Relaxed surfaces of V3Mo3Ge2 (R32)

Miller indices refer to the conventional cell with roughly a = 6.9 Å, c = 8.4 Å. A slab's termination, or an adsorbate's site, needn't be the most stable one. Unless it was free, the lattice is the bulk crystal's, which may come from another functional.

A (10-11) slab (8 Ge, 12 Mo and 12 V atoms), relaxed in RPBE:
32
Lattice="6.9022 0 0 0 6.9107 0 0 0 24.3472" pbc="T T F"
V 6.846 5.141 7.481
Ge 1.738 0.028 8.338
Ge 5.088 3.382 8.339
Mo 0.829 2.64 8.631
Mo 4.363 6.017 8.632
V 6.058 0.83 8.712
V 2.541 4.352 8.71
Mo 3.43 1.724 9.597
Mo 0 5.178 9.733
V 0.862 0.868 10.899
Mo 6.041 2.625 10.937
V 4.336 4.345 10.908
Mo 2.569 6.058 10.925
Ge 5.205 0.016 11.04
Ge 1.777 3.446 11.047
V 3.455 1.724 12.102
V 6.881 5.18 12.246
Ge 5.132 3.471 13.308
Ge 1.657 6.901 13.3
V 6 0.89 13.439
Mo 0.865 2.603 13.422
V 2.572 4.324 13.448
Mo 4.296 6.081 13.41
Mo 3.434 1.722 14.614
Mo 0.005 5.179 14.75
V 0.894 0.896 15.637
V 4.278 4.286 15.635
Mo 5.974 2.562 15.715
Mo 2.605 6.096 15.716
Ge 1.696 3.483 16.009
Ge 5.248 6.837 16.008
V 3.49 1.686 16.866

A (10-11) slab with H2O added as an adsorbate (8 Ge, 2 H, 12 Mo, 1 O and 12 V atoms), relaxed in RPBE with the first 17 atoms held:
35
Lattice="6.9022 0 0 0 6.9107 0 0 0 24.3472" pbc="T T F"
V 6.846 5.141 6.231
Ge 1.738 0.028 7.088
Ge 5.088 3.382 7.089
Mo 0.829 2.64 7.381
Mo 4.363 6.017 7.382
V 6.058 0.83 7.462
V 2.541 4.352 7.46
Mo 3.43 1.724 8.347
Mo 0 5.178 8.483
V 0.862 0.868 9.649
Mo 6.041 2.625 9.687
V 4.336 4.345 9.658
Mo 2.569 6.058 9.675
Ge 5.205 0.016 9.79
Ge 1.777 3.446 9.797
V 3.455 1.724 10.852
V 6.881 5.18 10.996
Ge 1.658 6.9 12.043
Ge 5.133 3.47 12.058
V 5.999 0.89 12.183
Mo 0.863 2.602 12.171
V 2.578 4.32 12.195
Mo 4.296 6.08 12.157
Mo 3.439 1.715 13.347
Mo 0.008 5.181 13.498
V 0.89 0.9 14.369
V 4.284 4.282 14.388
Mo 5.974 2.563 14.472
Mo 2.607 6.102 14.46
Ge 1.715 3.479 14.741
Ge 5.248 6.847 14.745
V 3.493 1.665 15.664
H 1.64 1.949 17.451
O 2.525 1.611 17.711
H 2.367 0.662 17.876

A (10-11) slab with NH3 added as an adsorbate (8 Ge, 3 H, 12 Mo, 1 N and 12 V atoms), relaxed in RPBE with the first 17 atoms held:
36
Lattice="6.9022 0 0 0 6.9107 0 0 0 24.3472" pbc="T T F"
V 6.846 5.141 6.231
Ge 1.738 0.028 7.088
Ge 5.088 3.382 7.089
Mo 0.829 2.64 7.381
Mo 4.363 6.017 7.382
V 6.058 0.83 7.462
V 2.541 4.352 7.46
Mo 3.43 1.724 8.347
Mo 0 5.178 8.483
V 0.862 0.868 9.649
Mo 6.041 2.625 9.687
V 4.336 4.345 9.658
Mo 2.569 6.058 9.675
Ge 5.205 0.016 9.79
Ge 1.777 3.446 9.797
V 3.455 1.724 10.852
V 6.881 5.18 10.996
Ge 1.659 6.898 12.048
Ge 5.135 3.471 12.055
V 6 0.888 12.183
Mo 0.864 2.6 12.173
V 2.576 4.321 12.196
Mo 4.297 6.079 12.156
Mo 3.442 1.714 13.332
Mo 0.009 5.178 13.498
V 0.895 0.894 14.38
V 4.281 4.288 14.378
Mo 5.965 2.559 14.469
Mo 2.609 6.104 14.472
Ge 1.716 3.466 14.74
Ge 5.249 6.839 14.746
V 3.509 1.666 15.662
N 3.023 2.198 17.806
H 3.2 3.2 17.914
H 2.023 2.04 17.952
H 3.537 1.7 18.536
